Relaxed structures from a DFT study of these cases:
- W on Ga's site with added H near the interface of amorphous SiO2 on amorphous InGaZnO4
- W on Ga's site near the interface of amorphous SiO2 on amorphous InGaZnO4

They can include metastable forms and reference structures, such as a clean host or a free molecule. Learned potentials proposed many of the starting structures, and made any amorphous part.

A periodic cell (Ga19In20O150Si35WZn20, charge +3), relaxed in r2SCAN:
245
Lattice="11 0 0 0 11 0 0 0 26.3236" pbc="T T T"
O 4.755 10.267 0.102
Si 9.325 10.074 0.161
O 7.635 9.964 0.259
O 6.73 1.885 0.378
O 9.796 0.532 0.534
Zn 8.85 2.126 0.529
O 1.569 7.471 0.529
O 4.669 3.737 0.563
Zn 0.467 5.789 0.551
Ga 6.279 0.158 0.737
O 2.167 2.491 0.732
O 2.112 10.401 0.816
In 5.419 5.791 0.889
O 9.562 5.99 1.018
O 6.648 7.462 1.168
O 10.014 9.014 1.217
Zn 3.043 3.863 1.928
In 8.63 7.547 1.901
Ga 0.92 8.725 1.89
In 1.901 0.987 2.178
O 9.102 3.166 2.156
O 1.091 4.716 2.177
O 6.038 10.818 2.518
O 4.308 5.425 2.668
Zn 4.576 9.396 2.66
Ga 10.727 3.589 2.828
O 2.694 8.46 2.856
O 10.978 7.476 3.128
O 0.747 10.282 3.117
O 6.056 2.862 3.209
O 0.552 2.06 3.444
Zn 7.891 2.41 3.391
O 3.207 2.563 3.447
O 3.492 10.937 3.369
Zn 3.664 7.003 3.745
O 8.163 8.501 3.72
Ga 5.55 4.532 3.762
Zn 0.841 5.888 3.806
Zn 7.391 10.246 3.837
O 7.014 5.654 3.915
In 5.027 1.229 3.984
O 8.556 0.783 4.225
Ga 2.223 9.833 4.179
O 5.128 8.258 4.254
O 10.365 4.499 4.482
In 10.636 0.559 4.594
In 9.943 8.08 4.837
Zn 6.811 7.416 4.877
O 2.372 6.157 4.968
Ga 2.526 2.188 5.123
In 8.408 4.921 5.288
O 6.187 10.941 5.303
O 1.748 0.548 5.449
O 4.769 4.634 5.442
O 7.301 3.142 5.678
O 2.66 8.981 5.726
O 10.724 9.758 5.668
O 4.25 1.925 5.93
Zn 5.046 9.357 5.949
O 8.572 6.924 5.977
Zn 10.803 3.498 6.206
Ga 3.122 4.955 6.239
In 7.819 1.11 6.343
O 1.819 3.523 6.294
O 0.134 6.961 6.252
O 10.027 1.695 6.372
Ga 1.866 7.504 6.512
Ga 5.627 3.489 6.679
O 6.149 7.934 6.921
O 9.406 4.613 7.217
O 8.214 10.114 7.257
In 2.041 10.441 7.276
O 3.149 6.41 7.429
Zn 10.057 10.085 7.406
Ga 4.496 1.003 7.65
Ga 9.92 6.447 7.58
O 4.258 10.179 7.569
O 6.133 1.856 7.666
O 6.464 4.864 7.776
O 3.944 3.905 7.851
Zn 5.152 6.621 7.933
Ga 7.503 8.564 8.019
O 1.536 8.565 8.163
O 2.727 1.261 8.265
Zn 10.309 1.633 8.404
Ga 2.344 3.046 8.354
Ga 7.981 3.956 8.416
O 0.32 10.963 8.462
O 8.423 2.139 8.574
O 0.538 3.126 8.817
O 0.415 6.051 8.809
O 8.671 7.258 8.786
In 2.276 7.01 9.427
Ga 6.708 1.642 9.546
O 4.361 7.708 9.479
O 6.883 9.352 9.599
O 4.98 0.812 9.684
Zn 4.784 4.148 9.706
In 4.766 9.71 9.744
Ga 10.979 4.571 9.768
O 9.076 4.825 9.774
Zn 0.789 9.653 9.975
O 6.57 3.453 10.113
O 3.049 3.138 10.218
O 2.686 10.138 10.515
O 3.63 5.62 10.566
O 6.485 6.597 10.562
In 2.968 1.161 10.704
W 8.19 6.157 10.776
O 10.229 10.557 10.837
In 8.24 10.036 10.982
O 7.446 0.957 11.104
O 1.362 8.05 11.103
Ga 4.761 6.971 11.293
O 0.704 4.981 11.422
O 9.711 2.66 11.53
O 9.155 7.41 11.598
Zn 2.593 4.344 11.659
Ga 10.545 1.051 11.91
O 4.81 8.811 11.917
O 1.317 1.608 12.09
In 7.636 2.863 12.074
O 7.994 5.036 12.129
O 3.824 0.493 12.507
In 0.358 6.956 12.527
In 2.788 9.321 12.628
Zn 10.726 3.851 12.7
O 5.65 2.635 12.893
O 7.626 9.518 12.889
O 4.651 6.362 13.058
Si 4.909 1.248 13.428
O 9.912 0.117 13.459
Ga 5.762 9.22 13.538
O 2.944 4.516 13.55
O 2.2 7.224 13.557
O 10.332 5.54 13.665
Zn 8.546 8.037 13.746
O 10.446 8.475 13.711
O 5.991 0.135 13.86
Si 3.307 6.108 13.914
O 1.366 10.342 13.87
Zn 7.926 0.269 13.951
O 8.271 2.188 14.069
In 1.826 1.539 14.183
O 10.938 2.675 14.195
Si 10.816 9.967 14.211
O 6.606 7.788 14.407
In 4.879 3.86 14.547
O 4.067 9.289 14.502
O 3.979 1.932 14.601
Si 9.54 2.593 15.035
O 6.426 5.064 14.95
Si 9.784 5.505 15.193
O 8.56 6.595 15.26
Si 6.882 6.519 15.4
O 3.651 5.909 15.523
O 9.197 4.07 15.591
O 10.336 10.06 15.759
Si 4.056 9.641 16.111
O 1.679 1.807 16.162
O 10.985 5.893 16.167
O 9.724 1.584 16.27
O 5.384 10.508 16.376
O 7.883 10.847 16.436
O 2.765 10.463 16.599
Si 9.491 0.056 16.723
O 4.398 3.816 16.799
O 6.519 6.94 16.911
Si 3.559 5.244 17.029
O 4.242 8.322 17.006
Si 6.497 0.234 17.249
O 6.193 1.842 17.213
Si 2.354 0.9 17.282
O 2.051 4.964 17.481
Si 0.546 5.583 17.643
Si 4.894 2.599 17.849
Si 5.282 7.412 17.845
O 3.688 1.556 17.964
O 4.381 6.079 18.128
O 9.871 10.772 18.245
O 0.612 7.035 18.333
O 1.323 0.683 18.499
O 10.598 4.571 18.466
O 6.531 10.702 18.77
O 5.903 8.153 19.144
Si 10.868 0.668 19.184
O 5.314 3.276 19.243
O 10.105 2.092 19.258
O 2.642 8.114 19.622
Si 10.363 3.6 19.749
Si 1.195 7.405 19.782
Si 5.947 9.638 19.856
O 4.404 9.957 20.238
O 3.144 4.035 20.422
O 0.061 0.038 20.645
Si 4.732 3.919 20.613
O 1.372 6.038 20.607
O 0.215 8.42 20.558
O 0.688 3.521 20.651
O 9.146 4.145 20.688
O 5.279 5.426 20.846
Si 3.373 8.88 20.855
Si 1.796 4.573 21.108
O 6.767 9.734 21.233
Si 0.624 9.74 21.419
O 2.232 9.699 21.659
O 4.103 7.729 21.755
O 5.066 3.003 21.897
Si 5.031 6.441 22.085
Si 8.867 3.978 22.277
O 7.601 3.025 22.53
O 6.499 6.963 22.462
O 1.934 4.669 22.705
O 6.135 0.824 22.81
Si 6.826 10.359 22.755
Si 6.158 2.422 22.94
O 8.935 8.026 22.878
O 10.941 9.721 22.864
O 10.214 3.436 22.985
O 8.415 10.595 23.048
O 8.565 5.403 23.051
O 4.372 5.565 23.311
Si 7.88 6.879 23.25
Si 9.48 9.454 23.452
Si 2.937 5.041 23.899
O 6.169 9.397 23.857
O 5.776 2.873 24.465
Si 10.602 3.425 24.559
O 2.372 6.32 24.739
O 0.761 2.33 24.821
O 2.998 3.681 24.802
O 7.603 6.92 24.863
O 9.661 9.421 25.049
O 3.018 0.904 25.145
O 2.847 9.067 25.071
O 10.925 4.911 25.177
O 9.156 3.15 25.291
Si 2.268 2.35 25.427
In 8.731 5.249 25.625
In 6.22 8.452 25.64
Si 2.767 7.558 25.707
Si 3.163 10.449 25.897
Si 5.957 3.199 26.041
O 4.325 7.276 26.183
O 6.89 4.534 26.28

A periodic cell (Ga19In20O150Si35WZn20, net moment 1 μB), relaxed in r2SCAN:
245
Lattice="11 0 0 0 11 0 0 0 26.3236" pbc="T T T"
O 4.76 10.325 0.042
Si 9.324 10.093 0.097
O 7.633 10.007 0.166
O 9.8 0.566 0.385
O 6.749 1.922 0.399
O 1.561 7.507 0.484
Zn 8.867 2.156 0.565
O 4.655 3.76 0.569
Zn 0.476 5.813 0.552
Ga 6.287 0.188 0.715
O 2.156 2.53 0.709
O 2.106 10.455 0.785
In 5.418 5.83 0.924
O 9.578 6.042 0.984
O 6.676 7.489 1.132
O 10.005 9.063 1.174
Zn 3.012 3.91 1.95
In 8.659 7.575 1.922
Ga 0.917 8.748 1.882
O 9.079 3.264 2.127
In 1.894 1.028 2.175
O 1.093 4.77 2.163
O 6.055 10.839 2.48
O 4.291 5.445 2.658
Zn 4.611 9.421 2.652
Ga 10.721 3.643 2.816
O 2.69 8.49 2.813
O 10.953 7.504 3.068
O 0.726 10.282 3.126
O 6.037 2.903 3.17
O 0.473 2.056 3.328
O 3.508 10.969 3.305
Zn 7.884 2.494 3.391
O 3.168 2.581 3.428
Zn 3.674 7.038 3.716
O 8.174 8.592 3.68
Ga 5.559 4.57 3.761
O 7.02 5.699 3.849
Zn 7.405 10.33 3.837
Zn 0.822 5.947 3.864
In 5.03 1.266 3.975
Ga 2.246 9.877 4.13
O 8.562 0.869 4.203
O 5.135 8.281 4.205
O 10.395 4.552 4.463
In 10.639 0.64 4.646
Zn 6.841 7.464 4.832
In 9.983 8.225 4.784
O 2.421 6.192 4.933
Ga 2.552 2.251 5.143
In 8.434 4.973 5.254
O 6.178 10.974 5.271
O 1.749 0.607 5.386
O 4.774 4.656 5.432
O 7.289 3.222 5.646
O 2.681 9.067 5.694
O 8.624 6.971 5.845
O 10.608 9.877 5.785
O 4.259 1.947 5.916
Zn 5.028 9.402 5.902
O 0.23 7.04 6.098
Ga 3.14 5.003 6.246
In 7.871 1.239 6.33
O 10.067 1.867 6.321
O 1.844 3.593 6.263
Zn 10.845 3.648 6.27
Ga 1.942 7.568 6.482
Ga 5.626 3.55 6.698
O 6.197 8.004 6.841
O 9.427 4.79 7.247
In 1.966 10.523 7.234
O 3.201 6.479 7.394
Ga 9.993 6.652 7.451
O 8.129 10.52 7.507
Zn 9.995 9.848 7.631
O 4.266 10.184 7.562
Ga 4.502 1.01 7.65
O 6.11 1.92 7.663
O 6.462 4.956 7.754
O 3.948 3.95 7.876
Zn 5.252 6.663 7.941
Ga 7.496 8.806 7.882
O 2.739 1.274 8.232
O 1.62 8.627 8.168
Zn 10.323 1.655 8.327
O 9.206 8.121 8.294
Ga 2.368 3.054 8.421
Ga 7.987 4.103 8.438
O 8.465 2.295 8.507
O 0.297 10.992 8.481
O 0.412 6.15 8.711
O 0.534 3.22 8.76
Ga 6.802 1.627 9.441
In 2.285 6.996 9.394
O 4.396 7.608 9.515
Ga 10.848 4.692 9.621
O 6.822 9.056 9.606
O 5.041 0.765 9.709
Zn 4.831 4.162 9.741
In 4.759 9.634 9.669
O 8.966 5.071 9.801
Zn 0.902 9.646 9.962
O 6.686 3.466 10.091
O 3.144 3.064 10.228
O 3.442 5.582 10.602
O 6.254 6.034 10.709
O 2.834 10.104 10.71
In 8.286 9.811 10.832
O 7.595 0.779 10.884
In 3.131 1.125 10.876
O 10.288 10.34 10.87
O 1.372 8.007 11.125
O 0.545 4.947 11.315
W 7.894 5.559 11.317
Ga 4.666 6.77 11.35
O 9.749 2.53 11.501
Zn 2.4 4.234 11.552
Ga 10.58 0.894 11.831
O 8.986 6.922 11.844
O 1.276 1.612 11.97
In 7.742 2.572 11.986
O 4.737 8.491 12.077
In 0.268 6.829 12.443
O 5.729 2.534 12.536
Zn 10.76 3.745 12.655
In 2.693 9.015 12.705
O 7.601 9.398 12.79
O 7.49 4.7 12.867
O 3.621 0.975 12.98
O 4.522 5.676 13.135
O 9.909 0.034 13.426
O 2.4 4.152 13.492
O 2.187 6.883 13.473
Ga 5.763 9.134 13.533
Si 5.073 1.422 13.574
Zn 8.54 7.898 13.612
O 5.974 0.069 13.669
O 10.305 5.402 13.684
O 10.43 8.379 13.664
Zn 7.935 0.108 13.832
O 1.363 10.223 13.805
Si 3.069 5.6 13.943
In 1.916 1.84 14.009
O 8.219 2.042 14.101
In 5.685 4.111 14.111
O 10.886 2.593 14.191
Si 10.828 9.876 14.154
O 6.658 7.711 14.43
O 4.082 9.199 14.522
O 4.896 2.34 14.875
Si 9.5 2.494 15.028
Si 9.797 5.394 15.216
O 8.671 6.584 15.386
O 3.426 5.588 15.526
O 9.135 3.974 15.589
O 6.375 5.233 15.597
Si 7.02 6.67 15.639
O 10.343 9.967 15.715
O 2.085 1.945 15.99
Si 4.071 9.648 16.095
O 0.065 5.683 16.154
O 9.753 1.497 16.27
O 5.389 10.564 16.285
O 2.756 10.458 16.54
O 7.9 10.74 16.456
Si 9.509 10.957 16.684
O 4.396 3.71 17.085
Si 3.592 5.091 17.068
O 6.695 7.345 17.068
O 4.264 8.404 17.093
Si 6.516 0.162 17.247
Si 2.473 0.947 17.165
O 6.317 1.762 17.392
O 2.097 4.942 17.683
Si 0.581 5.505 17.664
Si 5.299 7.46 17.895
O 3.792 1.379 18.024
Si 4.965 2.49 17.957
O 4.48 6.078 18.002
O 1.275 0.866 18.245
O 9.923 10.705 18.212
O 0.55 6.997 18.298
O 10.584 4.528 18.486
O 6.489 10.511 18.725
Si 10.917 0.674 19.069
O 10.083 2.044 19.273
O 5.771 8.056 19.332
O 5.366 3.058 19.425
O 2.599 8.101 19.596
Si 1.154 7.378 19.735
Si 10.345 3.554 19.756
Si 5.888 9.586 19.903
O 4.356 9.946 20.307
O 3.134 4 20.412
O 0.26 0.025 20.496
O 0.174 8.392 20.522
O 1.347 6.015 20.566
O 0.668 3.499 20.671
Si 4.712 3.834 20.669
O 9.111 4.09 20.675
O 5.282 5.343 20.857
Si 3.341 8.818 20.856
Si 1.788 4.559 21.085
O 6.745 9.77 21.247
Si 0.621 9.717 21.358
O 4.059 7.645 21.728
O 2.201 9.585 21.705
O 4.954 2.995 22.026
Si 5.033 6.396 22.062
Si 8.824 3.964 22.265
O 6.493 6.966 22.399
O 7.535 3.037 22.524
O 1.947 4.7 22.677
O 8.91 8.043 22.821
O 10.858 9.802 22.755
Si 6.776 10.364 22.775
O 6.089 0.827 22.859
Si 6.11 2.425 22.997
O 10.166 3.424 22.98
O 8.55 5.415 22.983
O 8.359 10.609 23.082
Si 7.866 6.883 23.207
O 4.396 5.557 23.319
Si 9.445 9.466 23.415
O 6.112 9.362 23.828
Si 2.939 5.069 23.886
O 5.774 2.879 24.516
Si 10.582 3.454 24.553
O 2.378 6.373 24.684
O 0.753 2.368 24.79
O 2.985 3.717 24.788
O 7.595 6.924 24.812
O 2.849 9.108 25.049
O 9.682 9.395 24.998
O 3.003 0.944 25.105
O 10.919 4.945 25.14
O 9.145 3.185 25.299
Si 2.255 2.386 25.417
In 8.718 5.279 25.64
In 6.21 8.467 25.638
Si 2.767 7.596 25.682
Si 3.161 10.495 25.877
Si 5.956 3.229 26.087
O 4.319 7.299 26.164
O 6.879 4.573 26.288

A periodic cell (Ga19In20O150Si35WZn20, net moment 1 μB), relaxed in r2SCAN:
245
Lattice="11 0 0 0 11 0 0 0 26.3236" pbc="T T T"
O 4.744 10.324 0.046
Si 9.312 10.089 0.111
O 7.621 10.006 0.172
O 9.786 0.559 0.421
O 6.733 1.921 0.406
O 1.538 7.5 0.499
Zn 8.858 2.155 0.576
O 4.634 3.761 0.567
Zn 0.457 5.8 0.573
Ga 6.272 0.187 0.718
O 2.128 2.533 0.707
O 2.09 10.458 0.789
In 5.399 5.828 0.935
O 9.56 6.035 0.999
O 6.659 7.487 1.149
O 9.984 9.047 1.184
In 8.64 7.563 1.947
Ga 0.887 8.734 1.9
Zn 2.995 3.906 1.952
O 9.073 3.256 2.144
In 1.864 1.025 2.174
O 1.07 4.765 2.193
O 6.035 10.833 2.481
O 4.282 5.437 2.674
Zn 4.584 9.418 2.651
O 2.657 8.48 2.824
Ga 10.701 3.64 2.859
O 10.926 7.492 3.095
O 0.698 10.279 3.127
O 6.021 2.903 3.176
O 3.481 10.96 3.304
O 0.47 2.058 3.367
Zn 7.867 2.495 3.402
O 3.148 2.571 3.415
Zn 3.647 7.031 3.72
O 8.161 8.584 3.707
Ga 5.556 4.57 3.778
Zn 7.381 10.322 3.843
O 7.021 5.692 3.883
Zn 0.798 5.935 3.894
In 5.005 1.262 3.966
Ga 2.219 9.874 4.137
O 8.542 0.862 4.208
O 5.113 8.273 4.197
O 10.368 4.545 4.513
In 10.614 0.625 4.66
Zn 6.818 7.458 4.839
In 9.966 8.208 4.818
O 2.406 6.182 4.952
Ga 2.509 2.239 5.122
In 8.412 4.976 5.329
O 6.147 10.968 5.265
O 1.724 0.587 5.383
O 4.773 4.655 5.452
O 7.269 3.224 5.656
O 2.655 9.048 5.697
O 10.627 9.857 5.804
O 4.215 1.93 5.89
O 8.609 6.977 5.894
Zn 5.001 9.391 5.891
O 0.215 7.016 6.141
In 7.849 1.238 6.326
O 10.042 1.856 6.336
O 1.821 3.578 6.265
Zn 10.809 3.643 6.335
Ga 3.128 4.98 6.251
Ga 1.932 7.549 6.499
Ga 5.63 3.557 6.722
O 6.168 7.988 6.83
In 1.924 10.498 7.23
O 9.382 4.8 7.357
O 3.188 6.45 7.415
O 8.121 10.489 7.443
Ga 9.983 6.648 7.504
Ga 4.463 0.99 7.595
O 6.078 1.884 7.631
Zn 9.974 9.833 7.641
O 4.246 10.162 7.555
O 6.451 4.966 7.8
O 3.931 3.909 7.863
Zn 5.236 6.653 7.948
Ga 7.472 8.794 7.859
O 2.712 1.245 8.204
O 1.623 8.605 8.191
Zn 10.277 1.629 8.349
O 9.177 8.115 8.337
Ga 2.335 3.018 8.387
O 8.426 2.27 8.516
O 0.269 10.974 8.497
Ga 7.944 4.088 8.57
O 0.507 3.203 8.729
O 0.391 6.147 8.781
Ga 6.754 1.566 9.409
In 2.303 6.966 9.413
O 4.407 7.588 9.547
O 6.802 9.101 9.568
O 5 0.757 9.703
Zn 4.779 4.079 9.723
Ga 10.883 4.651 9.665
In 4.733 9.63 9.664
O 6.613 3.42 10.037
O 9.016 4.847 10.04
Zn 0.907 9.625 9.968
O 3.076 3.044 10.208
O 3.557 5.525 10.614
O 2.811 10.114 10.708
O 7.59 0.717 10.832
In 8.308 9.732 10.818
In 3.123 1.122 10.893
O 10.303 10.294 10.905
O 1.431 7.994 11.143
O 6.464 6.602 11.179
O 0.606 4.936 11.351
W 8.028 5.812 11.371
Ga 4.646 6.8 11.416
O 9.756 2.477 11.496
Zn 2.449 4.226 11.585
O 9.153 7.237 11.633
Ga 10.588 0.856 11.848
In 7.732 2.518 11.898
O 1.274 1.596 11.994
O 4.686 8.547 12.103
O 5.721 2.501 12.491
In 0.314 6.849 12.46
Zn 10.741 3.731 12.631
O 7.615 4.558 12.647
In 2.692 9.057 12.735
O 7.602 9.411 12.787
O 3.617 0.97 13.002
O 4.549 5.682 13.156
O 9.918 0.026 13.457
O 2.443 4.14 13.521
O 2.217 6.872 13.489
Ga 5.757 9.147 13.543
Si 5.076 1.424 13.576
O 10.237 5.441 13.622
Zn 8.581 7.964 13.632
O 5.972 0.069 13.686
O 10.476 8.377 13.732
Zn 7.934 0.119 13.817
O 1.376 10.25 13.849
In 1.912 1.85 14.024
In 5.78 4.1 14.018
Si 3.1 5.593 13.974
O 8.212 2.048 14.068
O 10.883 2.624 14.194
Si 10.845 9.888 14.202
O 6.683 7.753 14.447
O 4.08 9.201 14.554
O 4.944 2.376 14.854
Si 9.48 2.507 15.006
Si 9.789 5.408 15.183
O 8.688 6.614 15.392
O 9.108 3.995 15.546
O 6.418 5.235 15.512
O 3.442 5.612 15.555
Si 7.034 6.68 15.629
O 10.356 9.992 15.757
O 2.097 1.935 16.001
O 0.077 5.653 16.11
Si 4.071 9.647 16.124
O 9.729 1.523 16.261
O 5.378 10.579 16.306
O 7.894 10.748 16.468
O 2.752 10.446 16.584
Si 9.497 10.986 16.698
O 4.401 3.709 17.096
Si 3.593 5.087 17.085
O 6.693 7.298 17.077
O 4.284 8.402 17.115
Si 2.471 0.944 17.187
Si 6.514 0.167 17.264
O 6.316 1.766 17.416
Si 0.575 5.5 17.635
O 2.089 4.931 17.68
Si 5.307 7.444 17.913
O 3.788 1.383 18.046
Si 4.962 2.492 17.974
O 4.474 6.07 18.031
O 9.902 10.74 18.23
O 1.263 0.882 18.259
O 0.548 6.997 18.259
O 10.568 4.542 18.469
O 6.492 10.506 18.738
Si 10.905 0.699 19.085
O 10.07 2.069 19.281
O 5.791 8.045 19.344
O 5.357 3.062 19.443
O 2.59 8.102 19.574
Si 1.138 7.39 19.702
Si 10.334 3.581 19.753
Si 5.889 9.579 19.912
O 4.352 9.932 20.3
O 3.129 4.036 20.421
O 0.245 0.048 20.512
O 0.157 8.415 20.475
O 1.319 6.036 20.552
O 0.661 3.523 20.662
Si 4.704 3.841 20.684
O 9.104 4.12 20.677
Si 3.328 8.81 20.841
O 5.297 5.34 20.877
Si 1.774 4.588 21.081
Si 0.606 9.72 21.344
O 6.734 9.77 21.262
O 4.038 7.634 21.715
O 2.185 9.578 21.686
O 4.93 2.994 22.039
Si 5.021 6.399 22.071
Si 8.807 3.976 22.264
O 6.471 6.983 22.424
O 7.517 3.046 22.51
O 1.923 4.731 22.675
O 10.849 9.782 22.746
O 8.895 8.044 22.84
Si 6.769 10.369 22.788
O 6.084 0.833 22.868
Si 6.098 2.431 23.001
O 10.146 3.431 22.982
O 8.527 5.42 22.992
O 8.354 10.613 23.09
Si 7.848 6.888 23.224
O 4.377 5.561 23.326
Si 9.438 9.469 23.423
O 6.106 9.372 23.846
Si 2.918 5.074 23.889
O 5.772 2.89 24.52
Si 10.56 3.45 24.556
O 2.362 6.369 24.702
O 0.731 2.361 24.787
O 2.961 3.712 24.778
O 7.58 6.924 24.83
O 9.685 9.412 25.007
O 2.985 0.943 25.107
O 2.829 9.104 25.059
O 10.9 4.938 25.154
O 9.124 3.178 25.303
Si 2.233 2.384 25.415
In 8.703 5.275 25.653
Si 2.746 7.595 25.699
In 6.195 8.467 25.652
Si 3.144 10.495 25.881
Si 5.942 3.23 26.094
O 4.299 7.302 26.183
O 6.865 4.572 26.309

A periodic cell (Ga19In20O150Si35WZn20, charge +2, net moment 1 μB), relaxed in r2SCAN:
245
Lattice="11 0 0 0 11 0 0 0 26.3236" pbc="T T T"
Si 9.335 10.076 0.094
O 4.751 10.312 0.135
O 7.646 10.004 0.241
O 9.851 0.545 0.327
O 6.785 1.922 0.392
Zn 8.916 2.127 0.421
Zn 0.51 5.843 0.526
O 1.618 7.507 0.497
O 4.709 3.731 0.596
Ga 6.296 0.194 0.732
O 2.181 2.521 0.735
O 2.083 10.422 0.797
In 5.466 5.812 0.919
O 9.61 6.045 0.997
O 6.721 7.47 1.131
O 10.055 9.078 1.175
Zn 3.06 3.91 1.944
In 8.697 7.603 1.901
Ga 0.969 8.793 1.85
O 9.189 3.245 1.994
O 1.157 4.788 2.138
In 1.891 1.02 2.174
O 6.067 10.928 2.519
Zn 4.614 9.491 2.638
O 4.34 5.462 2.673
Ga 10.793 3.651 2.755
O 2.731 8.536 2.822
O 0.009 7.535 3.056
O 0.739 10.314 3.146
Zn 7.979 2.44 3.165
O 3.503 0.025 3.326
O 0.536 2.092 3.371
O 6.187 2.943 3.437
O 3.254 2.65 3.478
O 8.213 8.655 3.649
Zn 3.725 7.087 3.703
Ga 5.571 4.623 3.82
O 7.034 5.748 3.827
Zn 0.887 5.975 3.806
Zn 7.421 10.377 3.853
In 5.034 1.308 4.017
Ga 2.256 9.906 4.146
O 8.57 0.944 4.223
O 5.173 8.352 4.208
O 10.439 4.562 4.398
In 10.654 0.686 4.684
In 10.021 8.261 4.749
Zn 6.876 7.535 4.816
O 2.46 6.235 4.916
In 8.515 5.049 5.125
Ga 2.572 2.283 5.161
O 6.203 0.032 5.304
O 1.756 0.651 5.434
O 4.82 4.733 5.51
O 2.713 9.108 5.705
O 8.636 7.022 5.792
O 10.637 9.899 5.769
Zn 5.033 9.444 5.929
O 4.268 1.999 5.975
O 7.423 3.47 6.112
O 0.254 7.055 6.079
Zn 10.871 3.666 6.223
Ga 3.136 5.056 6.245
In 7.829 1.291 6.344
O 1.852 3.639 6.266
O 10.035 1.916 6.355
Ga 1.955 7.61 6.466
Ga 5.558 3.63 6.84
O 6.21 8.045 6.858
O 9.53 4.886 7.175
In 1.979 10.547 7.274
O 3.195 6.521 7.403
Ga 10.057 6.715 7.458
O 8.156 10.549 7.454
Zn 10.002 9.87 7.598
O 4.258 10.233 7.58
Ga 4.496 1.054 7.713
O 6.092 1.989 7.739
O 3.897 4 7.922
Ga 7.503 8.865 7.89
Ga 8.049 4.091 8.038
O 6.366 4.983 8.036
Zn 5.25 6.729 7.963
O 1.556 8.633 8.129
O 2.708 1.324 8.271
O 9.207 8.142 8.28
Zn 10.269 1.673 8.364
Ga 2.329 3.106 8.438
O 0.268 0.023 8.479
O 8.431 2.36 8.612
O 0.502 3.236 8.767
O 0.404 6.185 8.784
In 2.291 7.063 9.4
O 4.388 7.694 9.504
Ga 6.748 1.799 9.556
O 6.833 9.155 9.601
O 4.978 0.84 9.714
Ga 10.892 4.697 9.674
In 4.764 9.72 9.73
Zn 4.794 4.208 9.794
O 8.963 4.904 9.778
Zn 0.779 9.647 9.943
O 3.038 3.12 10.278
O 6.509 3.487 10.429
O 2.682 10.115 10.493
O 3.51 5.641 10.603
In 2.977 1.133 10.742
O 6.383 6.352 10.783
In 8.201 9.917 10.917
O 10.206 10.397 10.883
O 7.418 0.835 10.998
O 1.345 8.029 11.132
W 7.944 5.611 11.151
Ga 4.673 6.94 11.337
O 0.598 4.913 11.382
O 9.621 2.483 11.62
Zn 2.502 4.332 11.669
O 8.961 6.962 11.719
Ga 10.512 0.903 11.925
O 4.75 8.758 11.941
O 1.272 1.507 12.111
In 7.564 2.527 12.233
In 0.316 6.841 12.493
O 3.727 0.393 12.591
O 7.863 4.635 12.598
In 2.716 9.241 12.609
Zn 10.699 3.699 12.674
O 7.583 9.393 12.849
O 5.579 2.469 13.004
O 4.59 6.312 13.109
Si 4.832 1.096 13.533
Ga 5.713 9.088 13.545
O 9.871 10.983 13.495
O 2.909 4.431 13.573
O 2.121 7.119 13.581
O 10.364 5.384 13.682
Zn 8.488 7.87 13.658
O 10.38 8.343 13.682
Si 3.246 6.031 13.95
O 1.315 10.21 13.911
O 5.95 10.988 13.883
Zn 7.903 0.039 14.052
In 1.772 1.405 14.206
O 8.212 1.967 14.216
O 10.896 2.541 14.215
Si 10.764 9.819 14.223
O 6.586 7.675 14.42
O 4.027 9.17 14.534
In 4.807 3.748 14.566
O 3.921 1.792 14.71
Si 9.521 2.444 15.085
O 6.316 4.97 15.069
Si 9.768 5.363 15.186
O 8.53 6.439 15.226
Si 6.861 6.415 15.428
O 9.18 3.934 15.613
O 3.575 5.84 15.562
O 10.283 9.898 15.779
Si 4.033 9.535 16.13
O 1.627 1.682 16.195
O 10.949 5.793 16.175
O 9.754 1.452 16.331
O 5.354 10.42 16.393
O 7.861 10.752 16.445
O 2.743 10.347 16.637
Si 9.478 10.924 16.746
O 4.329 3.724 16.826
O 6.555 6.895 16.941
O 4.244 8.23 17.042
Si 3.533 5.175 17.058
Si 6.47 0.155 17.248
O 6.156 1.761 17.214
Si 2.329 0.787 17.305
O 2.03 4.928 17.549
Si 0.509 5.514 17.651
Si 4.852 2.51 17.857
Si 5.299 7.327 17.865
O 3.658 1.456 17.988
O 4.407 5.987 18.139
O 0.528 6.969 18.344
O 9.85 10.648 18.276
O 1.311 0.553 18.535
O 10.574 4.481 18.459
O 6.525 10.631 18.771
Si 10.847 0.566 19.195
O 5.289 3.185 19.25
O 5.903 8.076 19.173
O 10.106 1.999 19.256
O 2.589 8.061 19.589
Si 10.359 3.51 19.739
Si 1.149 7.343 19.775
Si 5.927 9.575 19.853
O 4.375 9.893 20.196
O 3.143 3.99 20.447
O 0.69 3.458 20.641
Si 4.733 3.863 20.613
O 1.353 5.979 20.6
O 0.185 8.353 20.579
O 9.129 4.054 20.657
O 0.023 10.968 20.673
O 5.299 5.368 20.816
Si 3.342 8.819 20.813
Si 1.783 4.521 21.112
O 6.73 9.708 21.235
Si 0.609 9.674 21.432
O 2.219 9.638 21.642
O 4.077 7.663 21.699
O 5.082 2.97 21.908
Si 5.029 6.399 22.04
Si 8.868 3.94 22.251
O 6.482 6.955 22.417
O 7.624 2.968 22.542
O 1.924 4.641 22.711
O 6.133 0.798 22.833
O 8.919 7.993 22.794
Si 6.821 10.335 22.75
O 10.245 3.457 22.944
O 10.945 9.659 22.886
Si 6.17 2.396 22.957
O 8.543 5.38 22.963
O 8.418 10.561 23.013
Si 7.87 6.846 23.191
O 4.379 5.527 23.267
Si 9.46 9.398 23.418
Si 2.945 5.046 23.886
O 6.17 9.375 23.855
O 5.791 2.86 24.477
Si 10.63 3.482 24.52
O 2.411 6.357 24.692
O 0.779 2.382 24.809
O 3.023 3.709 24.817
O 7.616 6.898 24.803
O 9.587 9.312 25.015
O 3.019 0.929 25.146
O 10.949 4.964 25.14
O 2.894 9.096 25.061
O 9.168 3.212 25.222
Si 2.28 2.381 25.434
In 8.754 5.285 25.638
In 6.269 8.444 25.634
Si 2.815 7.579 25.682
Si 3.169 10.476 25.904
Si 5.984 3.219 26.047
O 4.369 7.277 26.159
O 6.905 4.562 26.257
